Relaxed structures from a DFT study of these cases:
- (cyclopentadienyl)tris(dimethylamido)hafnium adsorbed on a full inhibitor layer of trichloro(propyl)silane (bound by Si(nPr)Cl3 → SiC3H7Cl2* + Cl*; 2.0 per nm²) on bare Cu(111)
- the reaction HfCp(NMe2)3 → C11H22HfN3* + H* (by C-H scission; HfCp(NMe2)3 = (cyclopentadienyl)tris(dimethylamido)hafnium) at a full inhibitor layer of trichloro(propyl)silane (bound by Si(nPr)Cl3 → SiC3H7Cl2* + Cl*; 2.0 per nm²) on bare Cu(111)
- the reaction [C3H7Cl2Si]* + HfCp(NMe2)3 → NMe2* + [C3H7Cl2Si]Hf(C5H5)(NMe2)2* (HfCp(NMe2)3 = (cyclopentadienyl)tris(dimethylamido)hafnium) at a full inhibitor layer of trichloro(propyl)silane (bound by Si(nPr)Cl3 → SiC3H7Cl2* + Cl*; 2.0 per nm²) on bare Cu(111)
- the reaction HfCp(NMe2)3 → Hf(C5H5)(NMe2)2* + NMe2* (HfCp(NMe2)3 = (cyclopentadienyl)tris(dimethylamido)hafnium) at a full inhibitor layer of trichloro(propyl)silane (bound by Si(nPr)Cl3 → SiC3H7Cl2* + Cl*; 2.0 per nm²) on bare Cu(111)
- (cyclopentadienyl)tris(dimethylamido)hafnium adsorbed on a full inhibitor layer of trichloro(propyl)silane (bound by Si(nPr)Cl3 → SiC3H7Cl2* + Cl*; 2.0 per nm²), less one molecule per cell, on bare Cu(111)
- the reaction HfCp(NMe2)3 → C11H22HfN3* + H* (by C-H scission; HfCp(NMe2)3 = (cyclopentadienyl)tris(dimethylamido)hafnium) at a full inhibitor layer of trichloro(propyl)silane (bound by Si(nPr)Cl3 → SiC3H7Cl2* + Cl*; 2.0 per nm²), less one molecule per cell, on bare Cu(111)

They can include metastable forms and reference structures, such as a clean host or a free molecule. Learned potentials proposed many of the starting structures, and made any amorphous part.

A slab (C17Cl6Cu108H37HfN3Si2), relaxed in r2SCAN+rVV10 with the first 54 atoms held:
174
Lattice="13.0813 0 0 -6.5407 11.3288 0 0 0 27.5" pbc="T T F"
Cu 2.907 0 6
Cu 7.267 0 6
Cu 11.628 0 6
Cu 0.727 1.259 6
Cu 5.087 1.259 6
Cu 9.448 1.259 6
Cu -1.454 2.518 6
Cu 2.907 2.518 6
Cu 7.267 2.518 6
Cu 0.727 3.776 6
Cu 5.087 3.776 6
Cu 9.448 3.776 6
Cu -1.454 5.035 6
Cu 2.907 5.035 6
Cu 7.267 5.035 6
Cu -3.634 6.294 6
Cu 0.727 6.294 6
Cu 5.087 6.294 6
Cu -1.454 7.553 6
Cu 2.907 7.553 6
Cu 7.267 7.553 6
Cu -3.634 8.811 6
Cu 0.727 8.811 6
Cu 5.087 8.811 6
Cu -5.814 10.07 6
Cu -1.453 10.07 6
Cu 2.907 10.07 6
Cu 1.454 0 8.055
Cu 5.814 0 8.055
Cu 10.174 0 8.055
Cu -0.727 1.259 8.055
Cu 3.634 1.259 8.055
Cu 7.994 1.259 8.055
Cu 1.454 2.518 8.055
Cu 5.814 2.518 8.055
Cu 10.174 2.518 8.055
Cu -0.727 3.776 8.055
Cu 3.634 3.776 8.055
Cu 7.994 3.776 8.055
Cu -2.907 5.035 8.055
Cu 1.454 5.035 8.055
Cu 5.814 5.035 8.055
Cu -0.727 6.294 8.055
Cu 3.634 6.294 8.055
Cu 7.994 6.294 8.055
Cu -2.907 7.553 8.055
Cu 1.454 7.553 8.055
Cu 5.814 7.553 8.055
Cu -5.087 8.811 8.055
Cu -0.727 8.811 8.055
Cu 3.634 8.811 8.055
Cu -2.907 10.07 8.055
Cu 1.454 10.07 8.055
Cu 5.814 10.07 8.055
Cu 8.715 -0.001 10.11
Cu 6.533 1.245 10.093
Cu 10.895 1.247 10.097
Cu 2.172 1.26 10.093
Cu -0.009 2.507 10.123
Cu 4.342 2.511 10.099
Cu 8.723 2.499 10.092
Cu 2.176 3.761 10.055
Cu 6.53 3.773 10.08
Cu 10.903 3.762 10.126
Cu -0.01 5.013 10.116
Cu 4.347 5.02 10.102
Cu 8.716 5.04 10.106
Cu -2.189 6.277 10.103
Cu 2.175 6.272 10.082
Cu 6.537 6.291 10.085
Cu -0.017 7.543 10.117
Cu 8.719 7.533 10.108
Cu 4.367 7.553 10.1
Cu -2.187 8.792 10.121
Cu 2.159 8.795 10.089
Cu 6.531 8.799 10.094
Cu -4.375 10.053 10.085
Cu -0.003 10.062 10.138
Cu 4.365 10.06 10.121
Cu -2.186 11.307 10.094
Cu 6.523 11.316 10.121
Cu 2.895 0 12.105
Cu 0.746 1.226 12.131
Cu 5.071 1.249 12.095
Cu 9.411 1.27 12.145
Cu 7.243 2.53 12.1
Cu 5.091 3.761 12.127
Cu 9.403 3.772 12.095
Cu 2.899 5.003 12.132
Cu 7.243 5.023 12.128
Cu 0.746 6.274 12.096
Cu 5.073 6.263 12.106
Cu 2.911 7.522 12.095
Cu 7.245 7.534 12.137
Cu -1.464 7.55 12.145
Cu -3.667 8.822 12.119
Cu 2.884 10.03 12.081
Cu 7.259 10.055 12.135
Cu 7.256 0.034 12.162
Cu -1.429 2.516 12.168
Cu 2.892 2.505 12.163
Cu 0.782 3.749 12.178
Cu -1.427 4.989 12.168
Cu 9.412 6.275 12.181
Cu 0.728 8.785 12.172
Cu 5.073 8.782 12.198
Cu -1.487 10.067 12.163
Cu 5.086 11.294 12.17
Cl 10.767 1.24 14.055
Cl -2.081 6.259 14.072
Si 2.076 3.897 14.228
H 6.632 5.019 14.329
Si 7.137 7.951 14.343
H 0.479 1.214 14.552
C 0.326 8.956 14.593
H 2.406 9.787 14.611
C 1.337 9.959 14.591
H 0.488 7.888 14.655
C -0.938 9.613 14.671
C -0.705 11.012 14.721
C 0.699 11.233 14.662
H 5.075 0.446 14.818
H 7.745 0.855 14.758
H -1.9 9.128 14.764
Cl 3.965 3.08 14.905
Cl 2.265 5.885 15.032
Cl 5.231 8.704 14.983
Cl -4.63 9.478 15.056
H -0.091 3.513 15.315
C 6.688 5.294 15.4
H 8.574 6.354 15.424
H 1.916 1.198 15.549
C 0.894 1.588 15.5
C 0.916 3.114 15.487
C 7.506 6.569 15.559
H 5.651 5.468 15.702
H 8.298 3.904 15.806
H 6.681 3.211 16.004
C 7.281 4.112 16.155
H 1.25 3.497 16.461
H 7.389 6.989 16.566
H 3.631 11.253 16.64
H 6.529 11.277 16.596
C 0.079 1.034 16.661
H 12.154 1.459 16.666
H -1.433 7.641 16.747
H -0.211 6.361 16.756
H 3.094 9.579 16.863
Hf 0.245 10.031 16.962
H 5.576 1.402 17.057
H 3.858 0.989 17.153
H 7.329 4.309 17.229
C -0.636 7.187 17.345
C 3.142 10.563 17.342
H 0.553 1.281 17.615
C 4.825 0.889 17.668
N 0.371 8.165 17.714
N 1.821 11.019 17.737
H 8.881 1.735 17.885
N -1.357 10.832 17.892
H 1.928 6.763 18.005
H -1.109 6.753 18.238
H -3.335 10.149 18.204
H 3.8 10.453 18.216
C 8.417 0.932 18.477
C 1.411 7.575 18.534
H 4.755 1.441 18.616
C -2.352 10.153 18.698
H 7.415 1.252 18.764
H 2.147 8.327 18.819
H -2.054 9.12 18.88
H 9.01 0.818 19.395
H 0.988 7.151 19.456
H -2.475 10.646 19.672

A slab (C6Cl6Cu108H14Si2), relaxed in r2SCAN+rVV10 with the first 54 atoms held:
136
Lattice="13.0813 0 0 -6.5407 11.3288 0 0 0 25" pbc="T T F"
Cu 2.907 0 6
Cu 7.267 0 6
Cu 11.628 0 6
Cu 0.727 1.259 6
Cu 5.087 1.259 6
Cu 9.448 1.259 6
Cu -1.454 2.518 6
Cu 2.907 2.518 6
Cu 7.267 2.518 6
Cu 0.727 3.776 6
Cu 5.087 3.776 6
Cu 9.448 3.776 6
Cu -1.454 5.035 6
Cu 2.907 5.035 6
Cu 7.267 5.035 6
Cu -3.634 6.294 6
Cu 0.727 6.294 6
Cu 5.087 6.294 6
Cu -1.454 7.553 6
Cu 2.907 7.553 6
Cu 7.267 7.553 6
Cu -3.634 8.811 6
Cu 0.727 8.811 6
Cu 5.087 8.811 6
Cu -5.814 10.07 6
Cu -1.453 10.07 6
Cu 2.907 10.07 6
Cu 1.454 0 8.056
Cu 5.814 0 8.056
Cu 10.174 0 8.056
Cu -0.727 1.259 8.056
Cu 3.634 1.259 8.056
Cu 7.994 1.259 8.056
Cu 1.454 2.518 8.056
Cu 5.814 2.518 8.056
Cu 10.174 2.518 8.056
Cu -0.727 3.776 8.056
Cu 3.634 3.776 8.056
Cu 7.994 3.776 8.056
Cu -2.907 5.035 8.056
Cu 1.454 5.035 8.056
Cu 5.814 5.035 8.056
Cu -0.727 6.294 8.056
Cu 3.634 6.294 8.056
Cu 7.994 6.294 8.056
Cu -2.907 7.553 8.056
Cu 1.454 7.553 8.056
Cu 5.814 7.553 8.056
Cu -5.087 8.811 8.056
Cu -0.727 8.811 8.056
Cu 3.634 8.811 8.056
Cu -2.907 10.07 8.056
Cu 1.454 10.07 8.056
Cu 5.814 10.07 8.056
Cu 6.529 1.244 10.088
Cu 10.889 1.249 10.103
Cu 2.168 1.253 10.092
Cu -0.014 2.511 10.114
Cu 4.347 2.506 10.106
Cu 8.72 2.496 10.098
Cu -2.175 3.767 10.125
Cu 2.18 3.758 10.055
Cu 6.534 3.765 10.088
Cu -0.008 5.028 10.127
Cu 4.357 5.017 10.093
Cu 8.719 5.041 10.107
Cu -2.188 6.284 10.111
Cu 2.168 6.276 10.099
Cu 6.54 6.287 10.083
Cu -0.015 7.526 10.131
Cu 8.723 7.537 10.11
Cu 4.367 7.552 10.108
Cu -2.186 8.786 10.12
Cu 2.172 8.796 10.083
Cu 6.526 8.8 10.09
Cu -4.368 10.052 10.089
Cu -0.007 10.056 10.082
Cu 4.363 10.059 10.131
Cu -2.187 11.313 10.086
Cu 2.179 11.325 10.106
Cu 6.52 11.317 10.118
Cu 0.753 1.225 12.125
Cu 5.082 1.235 12.125
Cu 2.905 2.483 12.14
Cu 7.234 2.497 12.122
Cu 0.779 3.749 12.137
Cu 5.089 3.75 12.135
Cu 9.393 3.757 12.094
Cu 2.913 5.002 12.099
Cu 7.235 5.009 12.126
Cu 5.072 6.266 12.103
Cu 2.908 7.547 12.112
Cu 7.25 7.531 12.115
Cu -3.646 8.827 12.141
Cu 0.722 8.819 12.118
Cu 2.868 10.034 12.107
Cu -1.454 10.073 12.122
Cu 7.268 10.055 12.12
Cu -3.622 11.325 12.116
Cu 0.695 11.312 12.124
Cu 9.384 1.238 12.17
Cu -1.433 2.521 12.165
Cu -1.438 4.999 12.165
Cu 0.76 6.297 12.185
Cu 9.404 6.269 12.181
Cu -1.443 7.577 12.186
Cu 5.073 8.789 12.214
Cu 5.089 11.299 12.168
Cl 10.824 1.27 14.015
Cl -2.162 6.282 14.027
Si 1.644 4.11 14.243
Si 7.19 8.053 14.301
H 6.588 5.138 14.365
H 0.566 1.238 14.598
Cl 3.661 3.673 14.831
Cl 1.434 6.157 14.841
Cl 5.295 8.883 14.863
Cl -4.507 9.549 14.915
H -0.39 3.417 15.4
C 6.596 5.47 15.421
C 0.671 3.18 15.547
H 8.542 6.422 15.453
H 1.957 1.445 15.643
C 0.888 1.668 15.56
H 5.558 5.733 15.646
C 7.486 6.697 15.56
H 8.069 4.004 16.021
H 6.401 3.435 16.152
C 7.051 4.302 16.284
H 0.969 3.616 16.508
H 12.142 1.194 16.625
H 7.374 7.153 16.551
C 0.131 0.989 16.693
H -6.272 11.236 16.666
H 7.046 4.57 17.343
H 0.482 1.353 17.662

A slab (C6Cl6Cu108H14Si2), relaxed in r2SCAN+rVV10 with the first 54 atoms held:
136
Lattice="13.0813 0 0 -6.5407 11.3288 0 0 0 25" pbc="T T F"
Cu 2.907 0 6
Cu 7.267 0 6
Cu 11.628 0 6
Cu 0.727 1.259 6
Cu 5.087 1.259 6
Cu 9.448 1.259 6
Cu -1.454 2.518 6
Cu 2.907 2.518 6
Cu 7.267 2.518 6
Cu 0.727 3.776 6
Cu 5.087 3.776 6
Cu 9.448 3.776 6
Cu -1.454 5.035 6
Cu 2.907 5.035 6
Cu 7.267 5.035 6
Cu -3.634 6.294 6
Cu 0.727 6.294 6
Cu 5.087 6.294 6
Cu -1.454 7.553 6
Cu 2.907 7.553 6
Cu 7.267 7.553 6
Cu -3.634 8.811 6
Cu 0.727 8.811 6
Cu 5.087 8.811 6
Cu -5.814 10.07 6
Cu -1.453 10.07 6
Cu 2.907 10.07 6
Cu 1.454 0 8.056
Cu 5.814 0 8.056
Cu 10.174 0 8.056
Cu -0.727 1.259 8.056
Cu 3.634 1.259 8.056
Cu 7.994 1.259 8.056
Cu 1.454 2.518 8.056
Cu 5.814 2.518 8.056
Cu 10.174 2.518 8.056
Cu -0.727 3.776 8.056
Cu 3.634 3.776 8.056
Cu 7.994 3.776 8.056
Cu -2.907 5.035 8.056
Cu 1.454 5.035 8.056
Cu 5.814 5.035 8.056
Cu -0.727 6.294 8.056
Cu 3.634 6.294 8.056
Cu 7.994 6.294 8.056
Cu -2.907 7.553 8.056
Cu 1.454 7.553 8.056
Cu 5.814 7.553 8.056
Cu -5.087 8.811 8.056
Cu -0.727 8.811 8.056
Cu 3.634 8.811 8.056
Cu -2.907 10.07 8.056
Cu 1.454 10.07 8.056
Cu 5.814 10.07 8.056
Cu 2.174 1.248 10.078
Cu 6.534 1.25 10.085
Cu 10.894 1.248 10.105
Cu -0.02 2.515 10.107
Cu 4.353 2.505 10.086
Cu 8.72 2.492 10.107
Cu 2.165 3.761 10.088
Cu 6.536 3.765 10.087
Cu 10.907 3.761 10.125
Cu -0.012 5.036 10.095
Cu 4.357 5.02 10.084
Cu 8.712 5.024 10.08
Cu -2.175 6.284 10.121
Cu 2.164 6.272 10.099
Cu 6.542 6.29 10.087
Cu -0.012 7.528 10.129
Cu 4.37 7.545 10.097
Cu -4.365 7.558 10.106
Cu -2.186 8.803 10.104
Cu 2.177 8.797 10.077
Cu 6.528 8.813 10.087
Cu -4.37 10.047 10.126
Cu -0.021 10.056 10.1
Cu 4.368 10.057 10.127
Cu -2.176 11.305 10.108
Cu 2.183 11.328 10.101
Cu 6.529 11.307 10.121
Cu 2.905 0.021 12.1
Cu 7.253 -0.001 12.118
Cu 0.756 1.26 12.089
Cu 5.082 1.266 12.126
Cu 2.908 2.508 12.124
Cu 7.238 2.511 12.126
Cu 0.729 3.785 12.14
Cu 5.083 3.752 12.124
Cu 9.401 3.775 12.1
Cu 2.93 5.005 12.109
Cu 7.244 5.018 12.128
Cu 5.078 6.249 12.108
Cu 9.405 6.258 12.091
Cu 2.907 7.532 12.094
Cu 7.235 7.549 12.131
Cu 0.748 8.813 12.097
Cu 2.877 10.04 12.099
Cu 9.392 1.25 12.184
Cu -1.441 2.51 12.173
Cu -1.471 5.016 12.195
Cu 0.748 6.277 12.199
Cu -1.449 7.52 12.156
Cu -3.653 8.783 12.173
Cu 5.076 8.771 12.196
Cu -1.439 10.102 12.186
Cu 7.267 10.058 12.199
Cu 5.086 11.291 12.157
Cl 10.893 1.204 14.022
Cl -2.144 8.787 14.022
Si 0.277 4.638 14.228
Si 6.72 8.399 14.221
H 2.414 2.369 14.438
H 7.28 5.362 14.382
H 3.368 4.668 14.762
Cl -1.761 4.913 14.836
Cl 1.066 6.547 14.818
Cl 4.686 8.56 14.867
Cl -5.586 10.288 14.857
C 2.308 2.879 15.412
H 5.882 5.731 15.375
C 6.978 5.767 15.364
H 8.551 7.264 15.367
H 0.162 2.609 15.505
C 0.889 3.43 15.537
H 4.396 3.448 15.509
C 7.461 7.209 15.474
C 3.41 3.917 15.559
H 2.443 2.092 16.161
H 7.215 3.832 16.314
H 8.634 4.876 16.442
H 0.752 3.938 16.5
H 3.331 4.451 16.51
C 7.542 4.865 16.453
H 7.213 7.624 16.459
H 7.214 5.194 17.442

A slab (C6Cl6Cu108H14Si2), relaxed in r2SCAN+rVV10 with the first 54 atoms held:
136
Lattice="13.0813 0 0 -6.5407 11.3288 0 0 0 25" pbc="T T F"
Cu 2.907 0 6
Cu 7.267 0 6
Cu 11.628 0 6
Cu 0.727 1.259 6
Cu 5.087 1.259 6
Cu 9.448 1.259 6
Cu -1.454 2.518 6
Cu 2.907 2.518 6
Cu 7.267 2.518 6
Cu 0.727 3.776 6
Cu 5.087 3.776 6
Cu 9.448 3.776 6
Cu -1.454 5.035 6
Cu 2.907 5.035 6
Cu 7.267 5.035 6
Cu -3.634 6.294 6
Cu 0.727 6.294 6
Cu 5.087 6.294 6
Cu -1.454 7.553 6
Cu 2.907 7.553 6
Cu 7.267 7.553 6
Cu -3.634 8.811 6
Cu 0.727 8.811 6
Cu 5.087 8.811 6
Cu -5.814 10.07 6
Cu -1.453 10.07 6
Cu 2.907 10.07 6
Cu 1.454 0 8.056
Cu 5.814 0 8.056
Cu 10.174 0 8.056
Cu -0.727 1.259 8.056
Cu 3.634 1.259 8.056
Cu 7.994 1.259 8.056
Cu 1.454 2.518 8.056
Cu 5.814 2.518 8.056
Cu 10.174 2.518 8.056
Cu -0.727 3.776 8.056
Cu 3.634 3.776 8.056
Cu 7.994 3.776 8.056
Cu -2.907 5.035 8.056
Cu 1.454 5.035 8.056
Cu 5.814 5.035 8.056
Cu -0.727 6.294 8.056
Cu 3.634 6.294 8.056
Cu 7.994 6.294 8.056
Cu -2.907 7.553 8.056
Cu 1.454 7.553 8.056
Cu 5.814 7.553 8.056
Cu -5.087 8.811 8.056
Cu -0.727 8.811 8.056
Cu 3.634 8.811 8.056
Cu -2.907 10.07 8.056
Cu 1.454 10.07 8.056
Cu 5.814 10.07 8.056
Cu 8.724 0.003 10.113
Cu 6.535 1.245 10.083
Cu 2.171 1.259 10.099
Cu 10.886 1.256 10.104
Cu -0.029 2.507 10.11
Cu 4.337 2.507 10.103
Cu 8.721 2.505 10.109
Cu 2.182 3.758 10.066
Cu 6.533 3.764 10.085
Cu 10.891 3.761 10.103
Cu 0.007 5.016 10.107
Cu 4.364 5.036 10.117
Cu 8.724 5.012 10.108
Cu -2.186 6.297 10.107
Cu 2.163 6.278 10.099
Cu 6.53 6.289 10.092
Cu -0.015 7.527 10.133
Cu 4.368 7.535 10.125
Cu 8.708 7.557 10.112
Cu -2.188 8.8 10.114
Cu 2.169 8.799 10.076
Cu 6.526 8.812 10.068
Cu -4.361 10.046 10.108
Cu 4.356 10.047 10.101
Cu -0.022 10.053 10.101
Cu -2.183 11.303 10.106
Cu 6.536 11.32 10.091
Cu 2.889 0.013 12.11
Cu 0.72 1.225 12.135
Cu 5.082 1.247 12.117
Cu 7.226 2.499 12.104
Cu 0.753 3.727 12.122
Cu 5.09 3.749 12.117
Cu -1.448 5.029 12.094
Cu 2.899 5.016 12.091
Cu 7.249 5.016 12.099
Cu 9.417 6.274 12.109
Cu 2.894 7.55 12.107
Cu 7.234 7.567 12.119
Cu 0.752 8.804 12.109
Cu 2.897 10.041 12.117
Cu -5.811 10.066 12.122
Cu 0.716 11.317 12.121
Cu 5.091 11.298 12.089
Cu 9.413 1.196 12.183
Cu -1.43 2.505 12.171
Cu 2.899 2.499 12.182
Cu 9.413 3.794 12.17
Cu 0.733 6.273 12.201
Cu 5.07 6.268 12.221
Cu -1.45 7.51 12.18
Cu -3.665 8.811 12.185
Cu 5.086 8.805 12.172
Cu -1.437 10.096 12.181
Cl 10.1 2.507 14.026
Cl -2.116 8.822 14.039
Si 1.454 3.76 14.28
H 9.172 6.32 14.309
Si 6.456 7.752 14.257
H -0.112 1.11 14.399
Cl 5.109 6.168 14.774
H 2.286 0.717 14.932
Cl 3.45 3.293 14.879
Cl 1.258 5.809 14.882
Cl 5.376 9.423 14.994
H 8.047 5.37 15.261
C 8.684 6.261 15.301
C 0.255 1.352 15.414
H -0.583 3.345 15.488
C 7.836 7.512 15.51
H -4.614 8.407 15.484
C 0.402 2.868 15.552
C 1.519 0.551 15.693
H -5.246 10.812 15.707
H -0.545 1.02 16.083
H -2.712 5.197 16.145
C -3.315 6.083 16.355
H -2.648 6.947 16.377
H 0.82 3.128 16.532
H 7.348 7.487 16.493
H 1.954 0.82 16.659
H 9.329 5.966 17.348

A slab (C17Cl6Cu108H37HfN3Si2), relaxed in r2SCAN+rVV10 with the first 54 atoms held:
174
Lattice="13.0813 0 0 -6.5407 11.3288 0 0 0 27.5" pbc="T T F"
Cu 2.907 0 6
Cu 7.267 0 6
Cu 11.628 0 6
Cu 0.727 1.259 6
Cu 5.087 1.259 6
Cu 9.448 1.259 6
Cu -1.454 2.518 6
Cu 2.907 2.518 6
Cu 7.267 2.518 6
Cu 0.727 3.776 6
Cu 5.087 3.776 6
Cu 9.448 3.776 6
Cu -1.454 5.035 6
Cu 2.907 5.035 6
Cu 7.267 5.035 6
Cu -3.634 6.294 6
Cu 0.727 6.294 6
Cu 5.087 6.294 6
Cu -1.454 7.553 6
Cu 2.907 7.553 6
Cu 7.267 7.553 6
Cu -3.634 8.811 6
Cu 0.727 8.811 6
Cu 5.087 8.811 6
Cu -5.814 10.07 6
Cu -1.453 10.07 6
Cu 2.907 10.07 6
Cu 1.454 0 8.055
Cu 5.814 0 8.055
Cu 10.174 0 8.055
Cu -0.727 1.259 8.055
Cu 3.634 1.259 8.055
Cu 7.994 1.259 8.055
Cu 1.454 2.518 8.055
Cu 5.814 2.518 8.055
Cu 10.174 2.518 8.055
Cu -0.727 3.776 8.055
Cu 3.634 3.776 8.055
Cu 7.994 3.776 8.055
Cu -2.907 5.035 8.055
Cu 1.454 5.035 8.055
Cu 5.814 5.035 8.055
Cu -0.727 6.294 8.055
Cu 3.634 6.294 8.055
Cu 7.994 6.294 8.055
Cu -2.907 7.553 8.055
Cu 1.454 7.553 8.055
Cu 5.814 7.553 8.055
Cu -5.087 8.811 8.055
Cu -0.727 8.811 8.055
Cu 3.634 8.811 8.055
Cu -2.907 10.07 8.055
Cu 1.454 10.07 8.055
Cu 5.814 10.07 8.055
Cu 10.898 1.246 10.108
Cu 2.173 1.255 10.072
Cu 6.534 1.255 10.07
Cu -0.018 2.518 10.117
Cu 4.361 2.495 10.103
Cu 8.721 2.492 10.108
Cu 2.159 3.77 10.097
Cu 6.531 3.769 10.086
Cu 10.904 3.759 10.125
Cu -0.01 5.031 10.087
Cu 4.354 5.025 10.085
Cu 8.71 5.023 10.083
Cu -2.178 6.282 10.118
Cu 2.165 6.272 10.108
Cu 6.54 6.294 10.098
Cu -0.012 7.524 10.12
Cu 4.371 7.543 10.103
Cu 8.717 7.555 10.108
Cu -2.178 8.816 10.12
Cu 2.184 8.795 10.073
Cu 6.532 8.807 10.089
Cu -4.372 10.044 10.12
Cu -0.016 10.053 10.089
Cu 4.373 10.059 10.122
Cu -2.18 11.308 10.092
Cu 2.171 11.327 10.117
Cu 6.53 11.308 10.128
Cu 2.88 0.021 12.077
Cu 7.261 0.001 12.139
Cu 0.751 1.263 12.099
Cu 2.901 2.518 12.119
Cu 7.248 2.536 12.113
Cu 5.079 3.761 12.13
Cu 9.408 3.779 12.106
Cu 2.924 5.011 12.128
Cu 7.246 5.026 12.136
Cu 5.081 6.25 12.126
Cu 9.414 6.261 12.091
Cu -1.438 7.523 12.146
Cu 2.91 7.524 12.11
Cu 0.763 8.785 12.079
Cu 2.887 10.032 12.094
Cu 5.074 1.271 12.161
Cu 9.396 1.253 12.18
Cu -1.446 2.507 12.177
Cu 0.722 3.791 12.182
Cu -1.456 5.015 12.183
Cu 0.745 6.265 12.206
Cu 7.245 7.55 12.154
Cu -3.644 8.798 12.168
Cu 5.077 8.774 12.182
Cu -1.44 10.1 12.207
Cu 7.263 10.051 12.202
Cu 5.089 11.289 12.169
H 5.856 0.073 13.092
Cl 10.854 1.18 14.064
Cl -2.14 8.691 14.077
Si 0.053 4.66 14.251
Si 6.833 8.335 14.266
H 2.232 2.447 14.535
H 4.22 1.567 14.567
H 7.911 5.368 14.596
H 0.622 10.351 14.839
H 6.193 2.377 14.946
Cl -1.996 4.906 14.887
H 1.719 8.976 14.885
H 3.127 4.71 15.02
Cl 4.816 8.299 14.986
Cl -5.642 10.297 14.961
Cl 0.841 6.492 15.05
H 2.355 10.623 15.077
C 4.394 0.728 15.24
C 1.52 9.957 15.334
H -2.882 11.259 15.27
H -0.094 2.544 15.403
H 6.379 5.565 15.425
C 2.035 2.894 15.523
C 0.592 3.388 15.543
C 7.452 5.775 15.509
H -4.303 7.475 15.471
C 7.704 7.278 15.563
H 7.413 1.392 15.782
C 6.396 1.791 15.848
C 3.078 3.964 15.818
H 4.078 3.533 15.917
N 5.438 0.684 15.982
H 2.129 2.074 16.248
H 0.35 3.84 16.513
H 7.382 7.688 16.529
H -3.346 9.539 16.505
H 8.025 3.977 16.597
H -1.439 7.66 16.642
H 6.337 2.423 16.734
H 2.848 4.493 16.747
C 8.031 5.062 16.728
N 1.334 9.87 16.776
H 9.068 5.363 16.896
H 2.569 8.189 17.095
C -2.682 9.376 17.34
H 3.38 9.75 17.268
C -1.698 8.362 17.423
C 2.437 9.218 17.451
Hf -0.414 10.515 17.484
H 7.463 5.304 17.63
H 8.739 0.583 18.107
H 2.264 9.193 18.531
H 8.15 2.167 18.639
C -2.689 10.09 18.564
C -1.077 8.468 18.688
N 6.748 0.592 18.811
C 8.119 1.088 18.846
H -3.341 10.916 18.807
H -0.271 7.844 19.049
C -1.691 9.536 19.395
H 5.981 2.368 19.643
H 8.566 0.937 19.839
H 4.919 0.965 19.794
C 5.96 1.282 19.815
H -1.431 9.865 20.39
H 6.356 1.11 20.826
